Relaxed structures from a DFT study of a Si dangling bond (backed by one Ge, one O and one Si) near the interface of HfO2/SiO2 on Si0.75Ge0.25(001) strained to Si

They can include metastable forms and reference structures, such as a clean host or a free molecule. Learned potentials proposed many of the starting structures, and made any amorphous part.

A reaction's end (Ge22H7Hf33NO130Si100), relaxed in r2SCAN:
293
Lattice="10.8885 0 0 0 10.8885 0 1.0626 -0.3853 38.1647" pbc="T T T"
O 2.832 2.775 0.075
O 8.3 8.145 0.121
Si 4.039 3.871 0.222
Si 9.466 9.278 0.2
Si 1.585 1.757 0.325
Si 1.988 7.064 0.294
Si 4.057 9.396 0.273
Si 7.195 6.989 0.397
Si 7.493 1.809 0.485
Si 9.132 3.579 0.48
Ge 2.815 0.064 1.535
Si 0.232 8.144 1.495
Si 8.503 0.058 1.632
Si 5.665 2.78 1.603
Si 3.059 5.513 1.637
Ge 5.576 8.188 1.622
Ge 8.291 5.396 1.727
Ge 0.055 2.761 1.759
Si 4.28 1.383 2.93
Ge 1.544 4.219 2.991
Si 9.794 6.797 2.954
Si 1.506 9.53 2.962
Ge 7.006 9.621 2.962
Si 6.902 4.099 3.126
Si 4.324 6.815 3.104
Si 9.753 1.301 3.169
Ge 2.917 2.742 4.348
Ge 8.387 8.165 4.339
Si 5.597 0.048 4.363
Si 8.329 2.72 4.418
Si 0.185 5.514 4.425
Si 2.897 8.208 4.36
Si 0.243 -0.039 4.462
Si 5.636 5.478 4.506
Si 6.958 1.374 5.742
Si 1.549 6.861 5.743
Si 1.572 1.374 5.793
Si 4.242 4.111 5.775
Si 9.716 4.103 5.767
Si 7.026 6.837 5.814
Si 9.724 9.525 5.765
Si 4.268 9.558 5.757
Ge 8.334 0.007 7.123
Ge 5.593 2.722 7.135
Si 11.077 2.739 7.144
Ge 2.885 5.487 7.146
Si 2.948 0.05 7.156
Si 8.392 5.478 7.161
Si 5.637 8.201 7.15
Ge 11.053 8.155 7.159
Si 9.715 1.375 8.507
Si 1.522 4.111 8.532
Ge 6.978 4.126 8.529
Si 4.292 6.828 8.526
Si 6.985 9.54 8.548
Ge 1.553 9.574 8.532
Si 4.272 1.379 8.579
Si 9.708 6.804 8.585
Si 5.66 0.025 9.924
Si 11.015 0.01 9.892
Ge 8.337 2.701 9.932
Si 2.921 2.802 9.889
Si 5.601 5.477 9.923
Si 11.081 5.455 9.937
Ge 2.943 8.179 9.946
Si 8.34 8.186 9.922
Si 1.53 1.399 11.12
Si 4.271 4.136 11.343
Si 9.687 4.114 11.261
Si 1.546 6.811 11.323
Si 6.955 6.837 11.259
Si 9.676 9.546 11.327
Si 4.35 9.556 11.293
Si 6.974 1.341 11.374
Ge 2.916 0.097 12.504
Ge 11.04 2.667 12.535
Ge 8.297 5.469 12.647
Si 5.616 2.733 12.717
Si 2.959 5.558 12.723
Ge 5.66 8.171 12.749
Si 11.072 8.187 12.664
Si 8.312 -0.033 12.768
Ge 1.538 4.083 13.891
Si 1.602 9.595 13.894
Si 4.257 1.339 14.045
Si 9.732 1.317 14.03
Si 9.693 6.849 14.025
Si 6.943 4.093 14.102
Si 4.211 6.937 14.231
Ge 7.023 9.523 14.332
Si 2.614 2.495 15.22
Si 10.815 5.187 15.177
Si 0.487 0.194 15.301
Si 8.635 2.936 15.276
Si 5.839 5.728 15.429
Si 3.247 8.823 15.369
Si 5.053 10.445 15.367
Si 8.235 7.821 15.609
O 1.53 1.383 15.732
O 9.719 4.083 15.748
O 7.043 6.741 15.868
H 0.572 5.795 16.332
O 8.13 2.167 16.628
O 3.069 3.266 16.583
H 2.824 5.433 16.719
O 11.08 10.322 16.738
H 5.299 0.005 16.769
O 5.231 5.254 16.868
N 2.74 6.416 16.929
O 2.525 9.019 16.861
O 8.89 8.013 17.113
H 1.874 6.577 17.423
H 3.496 6.661 17.552
Si 1.206 9.466 17.693
Si 2.615 3.315 18.136
Si 7.906 2.63 18.16
O 6.51 3.438 18.184
O 1.1 3.936 18.249
O 10.053 5.865 18.212
Si 5.366 4.556 18.307
Si 9.804 7.462 18.342
O 11.251 8.194 18.257
O 9.274 3.393 18.627
O 2.683 1.829 18.735
O 3.869 4.128 18.805
Si 10.528 4.429 18.826
O 1.753 10.271 18.98
O 7.56 1.371 19.084
O 5.954 5.542 19.453
Si 2.019 0.776 19.749
O 9.064 7.75 19.787
O 0.566 1.407 20.133
O 6.702 10.022 20.16
Si 7.572 0.495 20.426
O 10.745 4.653 20.401
O 9.166 0.225 20.669
Si 6.399 5.163 20.971
O 2.916 0.573 21.069
O 7.844 4.508 21.245
Si 10.398 1.049 21.277
Si 9.222 7.981 21.389
Hf 6.012 8.772 21.494
O 5.291 4.138 21.608
O 6.396 6.638 21.669
O 7.08 1.195 21.791
O 3.262 5.743 21.834
O 10.381 8.946 21.777
Hf 9.727 4.453 22.013
O 4.151 8.215 22.038
O 10.011 2.407 22.142
O 9.338 6.562 22.23
O 7.878 8.545 22.221
O 2.852 3.133 22.348
O 1.555 7.679 22.33
Si 3.897 4.35 22.366
O 11.08 0.281 22.532
Si 3.021 7.171 22.54
O 5.407 10.26 22.743
Hf 3.142 1.027 22.98
O 11.306 4.816 23.321
Hf 0.705 9.223 23.308
Hf 7.6 6.624 23.494
O 2.6 9.937 23.468
Hf 6.582 0.843 23.69
O 4.908 1.95 23.747
O 1.595 1.812 23.933
O 3.85 4.59 24.023
O 6.481 5 23.983
O 8.87 4.853 24.12
Hf 10.439 1.528 24.166
O 8.407 1.957 24.191
O 3.362 7.197 24.215
O 5.895 7.609 24.19
Hf 4.45 9.185 24.294
Hf 1.854 3.825 24.352
O 11.473 7.814 24.839
Hf 10.441 6.02 24.911
O 10.642 10.576 24.911
O 8.742 7.439 24.952
Hf 5.052 5.918 25.147
O 6.226 10.143 25.054
O 3.718 0.337 25.224
Hf 7.507 3.594 25.18
O 10.999 3.081 25.438
O 1.391 5.472 25.647
O 6.577 1.663 25.714
Hf 4.548 2.193 25.891
O 2.723 3.006 26.078
O 5.596 4.007 26.095
Hf 2.17 7.309 26.182
O 3.727 8.769 26.197
O 6.706 6.267 26.486
O 3.774 6.016 26.675
O 8.603 9.756 26.687
O 9.793 5.983 26.781
Hf 6.821 -0.254 26.92
Hf 8.303 7.577 26.949
O 1.454 0.765 27.013
O 1.29 9.11 27.038
Hf 10.523 10.4 26.964
O 8.002 3.748 27.069
Hf 3.022 10.467 27.071
O 9.922 1.438 27.185
Hf 0.945 2.705 27.331
O 4.693 0.88 27.519
O 6.493 8.808 27.719
Hf 6.514 4.907 28.054
O 1.959 6.898 28.241
O 9.982 7.94 28.181
O 7.269 1.121 28.355
O 10.391 3.901 28.369
Hf 8.88 2.48 28.538
O 2.242 3.784 28.489
O 4.908 3.658 28.611
Hf 3.387 5.46 28.659
O 8.025 6.166 28.711
Hf 9.956 5.842 28.918
O 5.231 6.376 29.014
O 2.773 9.716 29.033
O 10.621 10.324 29.043
Hf 0.84 8.5 29.145
Hf 5.6 1.87 29.366
O 0.925 1.856 29.507
Hf 5.765 8.318 29.549
O 7.302 3.458 29.561
O 5.414 10.478 29.825
O 3.73 1.5 30.056
O 11.071 6.925 30.276
O 9.28 1.872 30.434
Hf 2.356 2.958 30.366
O 2.913 5.1 30.545
O 7.383 8.195 30.524
Hf 3.612 10.356 30.684
Hf 10.9 0.48 30.751
O 9.534 4.661 30.893
O 4.401 8.46 31.048
O 0.917 9.351 31.052
O 5.847 2.5 31.396
Hf 7.927 3.234 31.553
O 1.946 0.848 31.76
O 1.048 3.68 31.81
Si 10.57 4.496 32.113
Si 7.707 8.393 32.094
O 3.493 3.366 32.236
O 7.066 4.921 32.221
Hf 11.159 7.859 32.304
O 9.876 0.084 32.438
O 2.386 7.202 32.418
O 9.166 7.83 32.362
O 7.457 9.94 32.465
Hf 2.508 5.174 32.619
Si 4.828 2.591 32.672
O 7.798 1.694 32.782
O 11.227 5.803 32.784
O 6.492 7.58 32.907
O 3.208 9.827 32.859
O 4.261 1.104 33.039
Si 8.4 0.235 33.077
Si 2.746 0.466 33.149
O 4.715 5.932 33.093
Hf 4.048 7.94 33.119
O 9.742 3.577 33.206
Si 6.365 5.927 33.238
O 5.436 3.314 34.003
O 11.189 8.718 34.09
O 1.917 0.772 34.462
O 2.43 5.178 34.579
O 8.249 0.052 34.7
O 7.176 5.826 34.65
Si 9.964 3.424 34.869
O 3.407 7.591 34.974
O 11.493 2.876 35.2
O 8.772 2.495 35.407
O 9.626 4.904 35.409
O 9.248 7.46 35.389
O 3.475 2.537 35.474
Si 5.102 2.791 35.529
Si 10.746 8.13 35.519
Si 1.943 1.957 35.579
Si 8.478 6.051 35.608
Si 2.427 6.431 35.599
Si 7.79 1.228 35.708
O 6.178 1.555 35.662
O 11.808 6.964 35.876
O 5.435 3.787 36.779
O 10.804 9.205 36.766
O 1.843 1.269 37.041
O 2.831 5.855 37.068
O 7.86 5.976 37.107
O 8.112 0.762 37.211
H 5.771 9.583 37.23
H 10.693 3.627 37.327
O 4.004 7.913 37.964

A reaction's end (Ge22H7Hf33NO130Si100), relaxed in r2SCAN:
293
Lattice="10.8885 0 0 0 10.8885 0 1.0626 -0.3853 38.1647" pbc="T T T"
O 2.843 2.758 0.077
O 8.311 8.128 0.127
Si 4.047 3.857 0.226
Si 9.475 9.266 0.204
Si 1.593 1.743 0.327
Si 1.996 7.052 0.295
Si 4.069 9.382 0.279
Si 7.204 6.975 0.403
Si 7.501 1.797 0.488
Si 9.141 3.564 0.486
Ge 2.825 0.049 1.54
Si 0.242 8.131 1.5
Si 8.511 0.044 1.635
Si 5.675 2.767 1.609
Si 3.068 5.499 1.638
Ge 5.586 8.173 1.629
Ge 8.301 5.382 1.733
Ge 0.065 2.745 1.763
Si 4.292 1.366 2.936
Ge 1.556 4.201 2.993
Si 9.807 6.78 2.96
Si 1.518 9.513 2.969
Ge 7.018 9.605 2.968
Si 6.914 4.082 3.135
Si 4.334 6.798 3.109
Si 9.765 1.284 3.174
Ge 8.399 8.149 4.344
Si 5.61 0.031 4.369
Ge 2.929 2.726 4.353
Si 8.344 2.703 4.426
Si 0.2 5.495 4.429
Si 2.909 8.189 4.368
Si 5.647 5.462 4.513
Si 0.255 10.832 4.469
Si 1.587 1.357 5.8
Si 6.973 1.354 5.75
Si 4.254 4.093 5.782
Si 9.735 4.085 5.775
Si 1.564 6.838 5.75
Si 7.039 6.82 5.821
Si 4.284 9.538 5.765
Si 9.737 9.506 5.772
Ge 8.35 -0.013 7.134
Ge 5.607 2.702 7.139
Si 2.964 0.031 7.161
Si 0.208 2.72 7.156
Ge 2.901 5.468 7.16
Si 8.409 5.461 7.164
Ge 11.064 8.128 7.163
Si 5.653 8.184 7.163
Si 9.735 1.353 8.518
Si 1.54 4.091 8.549
Ge 6.999 4.104 8.527
Si 4.312 6.808 8.541
Ge 1.568 9.546 8.526
Si 4.291 1.357 8.586
Si 9.719 6.784 8.598
Si 7.002 9.522 8.564
Si 5.683 0.012 9.94
Si 11.034 -0.027 9.893
Ge 8.352 2.68 9.937
Si 2.948 2.779 9.902
Si 11.089 5.432 9.95
Si 5.635 5.454 9.929
Si 8.355 8.169 9.944
Ge 2.956 8.164 9.952
Si 1.556 1.356 11.111
Si 4.321 4.105 11.349
Si 9.692 4.087 11.275
Si 1.552 6.799 11.323
Si 6.979 6.807 11.285
Si 4.363 9.545 11.297
Si 7.002 1.327 11.397
Si 9.696 9.525 11.35
Ge 2.945 0.088 12.524
Ge 11.039 2.6 12.508
Ge 8.322 5.445 12.687
Si 2.981 5.526 12.682
Si 11.079 8.158 12.691
Si 8.336 -0.044 12.801
Si 5.668 2.721 12.765
Ge 5.672 8.162 12.75
Ge 1.565 4.018 13.79
Si 1.626 9.588 13.899
Si 4.294 1.325 14.077
Si 9.76 1.306 14.075
Si 9.715 6.799 14.081
Si 6.984 4.089 14.179
Si 4.211 6.905 14.197
Ge 7.029 9.497 14.345
Si 2.647 2.515 15.211
Si 10.989 5.178 15.175
Si 0.544 0.195 15.332
Si 8.74 2.977 15.335
Si 3.257 8.783 15.38
Si 5.062 10.413 15.4
Si 5.807 5.738 15.455
Si 8.221 7.794 15.632
O 1.574 1.399 15.724
H 0.54 7.835 15.705
O 9.879 4.089 15.796
H 10.891 8.341 15.787
O 7.021 6.731 15.92
N 1.293 5.887 16.184
H 2.17 5.394 16.265
O 3.026 3.324 16.577
O 8.21 2.199 16.677
H 5.314 -0.041 16.805
O 11.214 10.353 16.797
O 5.066 5.39 16.874
O 2.513 8.736 16.882
H 1.11 6.405 17.029
O 8.868 8.052 17.135
Si 1.281 9.404 17.729
O 6.477 3.555 18.023
Si 2.59 3.333 18.139
Si 7.861 2.724 18.166
O 10.076 5.913 18.154
O 1.069 3.915 18.316
Si 5.303 4.636 18.278
Si 9.775 7.498 18.37
O 11.21 8.257 18.371
O 2.706 1.841 18.72
O 9.214 3.488 18.678
O 3.825 4.175 18.806
Si 10.505 4.485 18.833
O 1.942 10.23 18.949
O 7.437 1.52 19.136
O 5.934 5.562 19.45
Si 2.079 0.755 19.726
O 9.002 7.728 19.802
O 0.591 1.317 20.084
O 6.676 10.081 20.147
Si 7.539 0.558 20.417
O 10.709 4.769 20.4
O 9.141 0.282 20.582
Si 6.374 5.194 20.968
O 2.954 0.595 21.067
Si 10.393 1.052 21.225
O 7.819 4.541 21.249
Si 9.193 7.995 21.396
Hf 5.994 8.813 21.475
O 5.273 4.163 21.604
O 6.373 6.671 21.664
O 10.36 8.963 21.747
O 7.089 1.21 21.818
O 3.245 5.766 21.827
Hf 9.703 4.472 22.005
O 4.142 8.241 22.049
O 10.023 2.429 22.074
O 7.85 8.577 22.219
O 2.841 3.151 22.345
O 9.318 6.589 22.255
O 1.543 7.706 22.311
Si 3.879 4.374 22.362
O 11.031 0.288 22.506
Si 3.006 7.194 22.533
O 5.39 10.286 22.742
Hf 3.147 1.045 22.979
O 11.284 4.823 23.315
Hf 0.685 9.241 23.289
Hf 7.571 6.643 23.496
O 2.576 9.96 23.459
Hf 6.575 0.856 23.705
O 4.905 1.972 23.756
O 1.577 1.82 23.906
O 3.83 4.613 24.018
O 6.461 5.015 23.981
Hf 10.425 1.544 24.13
O 8.85 4.869 24.116
O 8.4 1.989 24.175
O 3.337 7.215 24.209
O 5.872 7.622 24.204
Hf 1.837 3.835 24.342
Hf 4.432 9.198 24.287
O 11.453 7.833 24.822
Hf 10.42 6.039 24.898
O 10.624 10.602 24.899
O 8.718 7.455 24.953
Hf 5.032 5.93 25.149
O 6.213 10.152 25.057
O 3.71 0.347 25.218
Hf 7.494 3.613 25.177
O 10.989 3.081 25.426
O 1.37 5.486 25.634
O 6.576 1.673 25.718
Hf 4.539 2.204 25.896
O 2.711 3.013 26.064
O 5.581 4.017 26.092
Hf 2.148 7.321 26.171
O 3.709 8.778 26.191
O 6.692 6.272 26.487
O 3.751 6.028 26.67
O 8.593 9.768 26.688
O 9.78 5.995 26.772
Hf 6.808 -0.247 26.924
Hf 8.288 7.586 26.949
O 1.446 0.775 27.007
O 1.272 9.119 27.031
Hf 10.512 10.418 26.952
O 7.989 3.757 27.069
Hf 3.011 10.475 27.067
O 9.915 1.451 27.192
Hf 0.93 2.714 27.32
O 4.686 0.881 27.516
O 6.484 8.811 27.719
Hf 6.501 4.912 28.054
O 1.938 6.905 28.233
O 9.964 7.943 28.185
O 7.26 1.128 28.357
O 10.381 3.911 28.364
Hf 8.868 2.492 28.539
O 2.232 3.789 28.48
O 4.897 3.656 28.606
Hf 3.367 5.471 28.652
O 8.013 6.17 28.711
Hf 9.945 5.851 28.914
O 5.215 6.38 29.009
O 2.761 9.721 29.027
O 10.611 10.332 29.035
Hf 0.824 8.508 29.14
Hf 5.592 1.875 29.367
O 0.916 1.864 29.505
Hf 5.756 8.321 29.55
O 7.29 3.465 29.564
O 5.403 10.477 29.822
O 3.721 1.502 30.055
O 11.061 6.931 30.274
O 9.271 1.878 30.433
Hf 2.349 2.964 30.359
O 2.9 5.106 30.539
O 7.372 8.194 30.526
Hf 10.891 0.486 30.745
Hf 3.6 10.356 30.68
O 9.527 4.663 30.894
O 4.391 8.461 31.046
O 0.908 9.356 31.047
O 5.841 2.5 31.397
Hf 7.92 3.238 31.555
O 1.938 0.85 31.758
O 1.044 3.682 31.807
Si 10.565 4.497 32.112
Si 7.699 8.396 32.096
O 3.49 3.372 32.23
O 7.061 4.923 32.225
Hf 11.153 7.862 32.302
O 9.87 0.086 32.433
O 2.38 7.205 32.418
O 9.16 7.835 32.362
O 7.45 9.945 32.463
Hf 2.502 5.177 32.616
Si 4.821 2.593 32.672
O 7.794 1.697 32.784
O 11.222 5.806 32.781
O 6.486 7.584 32.911
O 3.201 9.829 32.857
O 4.252 1.107 33.038
Si 8.396 0.237 33.076
Si 2.738 0.468 33.146
O 4.711 5.935 33.093
Hf 4.041 7.942 33.12
O 9.742 3.576 33.208
Si 6.36 5.93 33.242
O 5.43 3.312 34.004
O 11.185 8.714 34.092
O 1.912 0.771 34.462
O 2.427 5.176 34.577
O 8.25 0.05 34.698
O 7.171 5.828 34.655
Si 9.964 3.422 34.871
O 3.402 7.59 34.974
O 11.493 2.874 35.205
O 8.773 2.492 35.409
O 9.624 4.902 35.411
O 9.246 7.457 35.394
O 3.474 2.533 35.477
Si 5.102 2.786 35.53
Si 10.745 8.125 35.521
Si 1.942 1.953 35.583
Si 8.476 6.048 35.611
Si 2.425 6.427 35.599
Si 7.791 1.224 35.709
O 6.179 1.551 35.66
O 11.806 6.958 35.877
O 5.438 3.778 36.782
O 10.807 9.197 36.771
O 1.848 1.261 37.043
O 2.833 5.849 37.067
O 7.863 5.968 37.112
O 8.114 0.757 37.211
H 5.785 9.569 37.237
H 10.7 3.616 37.332
O 4.017 7.899 37.968

A reaction's end (Ge22H7Hf33NO130Si100), relaxed in r2SCAN:
293
Lattice="10.8885 0 0 0 10.8885 0 1.0626 -0.3853 38.1647" pbc="T T T"
O 2.814 2.744 0.053
O 8.283 8.114 0.099
Si 4.021 3.841 0.187
Si 9.448 9.249 0.163
Si 4.044 9.37 0.245
Si 1.565 1.727 0.295
Si 1.972 7.038 0.258
Si 7.177 6.958 0.366
Si 7.476 1.781 0.452
Si 9.117 3.551 0.451
Ge 2.801 0.036 1.508
Si 0.218 8.119 1.463
Si 8.49 0.031 1.6
Si 5.651 2.755 1.573
Si 3.045 5.487 1.603
Ge 5.562 8.161 1.595
Ge 10.928 2.734 1.732
Ge 8.277 5.369 1.699
Si 4.269 1.355 2.902
Si 9.783 6.77 2.925
Si 1.493 9.501 2.935
Ge 6.994 9.594 2.933
Ge 1.532 4.192 2.96
Si 9.74 1.273 3.14
Si 6.89 4.071 3.1
Si 4.309 6.786 3.075
Si 5.588 0.022 4.337
Ge 2.907 2.717 4.32
Ge 8.377 8.141 4.311
Si 2.886 8.18 4.334
Si 8.32 2.693 4.392
Si 0.177 5.488 4.398
Si 0.233 10.824 4.434
Si 5.625 5.454 4.479
Si 6.951 1.347 5.719
Si 4.232 4.086 5.749
Si 9.71 4.077 5.743
Si 1.541 6.833 5.72
Si 4.261 9.529 5.732
Si 9.716 9.5 5.738
Si 1.564 1.349 5.766
Si 7.017 6.812 5.787
Si 2.942 0.024 7.128
Ge 8.332 -0.017 7.102
Ge 5.587 2.699 7.108
Si 11.074 2.714 7.123
Ge 2.881 5.462 7.127
Si 8.386 5.454 7.133
Ge 11.044 8.128 7.134
Si 5.633 8.176 7.13
Si 4.269 1.352 8.55
Si 9.713 1.352 8.49
Si 1.519 4.085 8.515
Ge 6.975 4.102 8.503
Si 4.292 6.801 8.509
Ge 1.546 9.549 8.504
Si 6.984 9.517 8.528
Si 9.699 6.78 8.563
Si 5.667 0.012 9.899
Si 11.014 -0.017 9.874
Ge 8.334 2.682 9.912
Si 2.926 2.774 9.866
Si 5.609 5.449 9.908
Si 11.07 5.428 9.916
Ge 2.938 8.158 9.918
Si 8.336 8.162 9.909
Si 1.531 1.375 11.097
Si 4.288 4.094 11.323
Si 9.675 4.093 11.252
Si 1.537 6.788 11.29
Si 6.962 6.806 11.257
Si 4.348 9.543 11.252
Si 9.672 9.524 11.316
Si 6.978 1.328 11.362
Ge 2.934 0.086 12.477
Ge 11.035 2.639 12.507
Si 11.07 8.159 12.648
Si 5.64 2.716 12.735
Ge 8.305 5.449 12.668
Si 2.953 5.514 12.664
Ge 5.659 8.172 12.712
Si 8.314 -0.042 12.759
Ge 1.541 4.053 13.846
Si 1.619 9.574 13.845
Si 4.264 1.312 14.044
Si 9.748 1.297 14.025
Si 9.72 6.823 14.046
Si 4.213 6.889 14.148
Si 6.96 4.078 14.151
Ge 7.015 9.504 14.312
Si 2.618 2.486 15.195
Si 10.9 5.188 15.2
Si 0.523 0.16 15.266
Si 8.698 2.935 15.296
Si 3.234 8.746 15.317
Si 5.812 5.747 15.425
Si 5.032 10.394 15.364
Si 8.234 7.815 15.591
O 1.545 1.361 15.705
O 9.801 4.075 15.765
O 7.029 6.75 15.871
H 0.787 5.796 16.301
O 3.039 3.287 16.544
O 8.194 2.14 16.635
O 11.176 10.238 16.681
H 5.266 -0.072 16.779
O 2.463 8.627 16.804
O 5.073 5.434 16.853
O 8.884 8.065 17.084
Si 1.256 9.35 17.649
O 6.454 3.527 17.903
Si 7.844 2.709 18.112
Si 2.566 3.351 18.09
O 10.034 5.904 18.117
O 1.048 3.956 18.212
Si 5.296 4.604 18.218
Si 9.768 7.487 18.33
O 11.2 8.245 18.355
O 9.196 3.481 18.6
H 5.4 8.153 18.603
O 2.662 1.871 18.705
O 3.808 4.189 18.751
Si 10.481 4.483 18.782
O 1.98 10.23 18.807
O 7.412 1.554 19.125
H 4.061 8.894 19.178
O 5.94 5.493 19.408
N 4.775 8.201 19.402
H 4.312 7.299 19.466
Si 2.052 0.733 19.662
O 8.969 7.721 19.743
O 11.438 1.244 20.014
O 6.648 10.131 20.117
Si 7.509 0.581 20.403
O 10.688 4.724 20.353
O 9.104 0.276 20.555
Si 6.336 5.133 20.947
O 2.916 0.527 20.999
Si 10.371 1.022 21.188
O 7.783 4.489 21.22
Si 9.118 7.969 21.348
Hf 5.873 8.776 21.33
O 5.222 4.098 21.549
O 6.282 6.608 21.635
O 10.283 8.93 21.736
O 7.061 1.242 21.796
O 3.227 5.739 21.793
O 10.017 2.404 22.033
Hf 9.675 4.447 21.969
O 7.746 8.521 22.114
O 9.254 6.555 22.193
O 4.097 8.211 22.172
O 2.789 3.107 22.283
Si 3.834 4.322 22.319
O 1.498 7.662 22.282
O 11.012 0.254 22.462
Si 2.948 7.134 22.557
O 5.278 10.298 22.668
Hf 3.116 0.98 22.93
O 11.254 4.797 23.276
Hf 11.516 9.2 23.264
Hf 7.505 6.613 23.445
O 2.505 9.928 23.439
Hf 6.51 0.815 23.649
O 4.848 1.948 23.717
O 1.553 1.775 23.873
O 6.421 4.969 23.945
O 3.787 4.556 23.975
Hf 10.391 1.503 24.09
O 8.37 1.945 24.142
O 8.813 4.825 24.065
O 3.266 7.128 24.22
O 5.824 7.557 24.215
Hf 4.404 9.144 24.227
Hf 1.795 3.787 24.306
O 11.404 7.785 24.793
Hf 10.372 5.994 24.866
O 8.666 7.408 24.909
O 10.579 10.557 24.857
O 6.19 10.093 24.983
Hf 7.46 3.565 25.134
Hf 4.989 5.869 25.128
O 3.684 0.304 25.177
O 10.948 3.036 25.386
O 1.316 5.435 25.613
O 6.529 1.621 25.665
Hf 4.492 2.161 25.853
O 2.667 2.976 26.034
O 5.543 3.965 26.058
Hf 2.104 7.271 26.142
O 3.659 8.734 26.142
O 6.65 6.219 26.467
O 8.553 9.72 26.646
O 9.721 5.947 26.736
O 3.708 5.973 26.65
Hf 8.242 7.538 26.907
Hf 10.472 10.373 26.914
Hf 6.769 10.599 26.858
O 1.406 0.731 26.965
O 7.946 3.705 27.031
O 1.227 9.074 26.996
Hf 2.973 10.427 27.018
O 9.878 1.407 27.154
Hf 0.892 2.672 27.284
O 4.643 0.839 27.478
O 6.435 8.777 27.675
Hf 6.462 4.864 28.026
O 9.923 7.895 28.145
O 1.899 6.861 28.21
O 7.218 1.078 28.306
O 10.338 3.865 28.327
Hf 8.826 2.443 28.497
O 2.189 3.748 28.453
O 4.856 3.614 28.581
Hf 3.33 5.428 28.627
O 7.972 6.122 28.687
Hf 9.902 5.807 28.877
O 5.177 6.34 28.983
O 2.724 9.676 28.983
O 10.568 10.288 28.999
Hf 11.672 8.465 29.1
Hf 5.55 1.821 29.327
O 0.878 1.818 29.473
O 7.25 3.413 29.529
Hf 5.717 8.285 29.509
O 5.36 10.44 29.792
O 3.68 1.458 30.023
O 11.015 6.892 30.242
Hf 2.31 2.92 30.328
O 9.228 1.829 30.396
O 2.858 5.062 30.515
O 7.336 8.17 30.487
Hf 3.551 10.313 30.64
Hf 10.85 0.443 30.707
O 9.489 4.615 30.863
O 4.351 8.421 31.009
O 0.878 9.315 31.009
O 5.804 2.452 31.363
Hf 7.881 3.192 31.516
O 1.9 0.809 31.729
O 1.007 3.638 31.781
Si 10.528 4.455 32.08
Si 7.663 8.361 32.057
O 3.454 3.329 32.201
O 7.026 4.879 32.194
O 9.123 7.798 32.326
Hf 11.116 7.82 32.259
O 9.835 0.045 32.402
O 2.343 7.162 32.384
O 7.413 9.906 32.44
Si 4.787 2.55 32.638
Hf 2.464 5.133 32.585
O 11.184 5.765 32.748
O 7.761 1.659 32.758
O 3.164 9.789 32.824
O 6.451 7.543 32.869
Si 8.363 0.199 33.046
O 4.217 1.068 33.016
Si 2.703 0.427 33.114
O 4.677 5.894 33.064
Hf 4.007 7.903 33.075
O 9.708 3.538 33.181
Si 6.327 5.891 33.206
O 5.399 3.273 33.969
O 11.155 8.675 34.052
O 1.881 0.736 34.435
O 2.391 5.143 34.55
O 7.141 5.796 34.62
O 8.22 0.017 34.672
Si 9.932 3.389 34.84
O 3.371 7.56 34.938
O 11.46 2.841 35.179
O 8.742 2.462 35.386
O 9.593 4.869 35.384
O 9.216 7.427 35.363
Si 1.911 1.921 35.55
O 3.444 2.502 35.452
Si 5.071 2.754 35.495
Si 10.716 8.094 35.483
O 6.148 1.52 35.637
Si 8.445 6.018 35.575
Si 2.395 6.399 35.564
Si 7.761 1.193 35.678
O 11.777 6.931 35.853
O 5.408 3.753 36.745
O 10.777 9.174 36.731
O 1.819 1.235 37.017
O 2.809 5.83 37.036
O 7.833 5.946 37.081
O 8.084 0.73 37.185
H 5.76 9.559 37.205
H 10.683 3.607 37.302
O 3.991 7.887 37.936
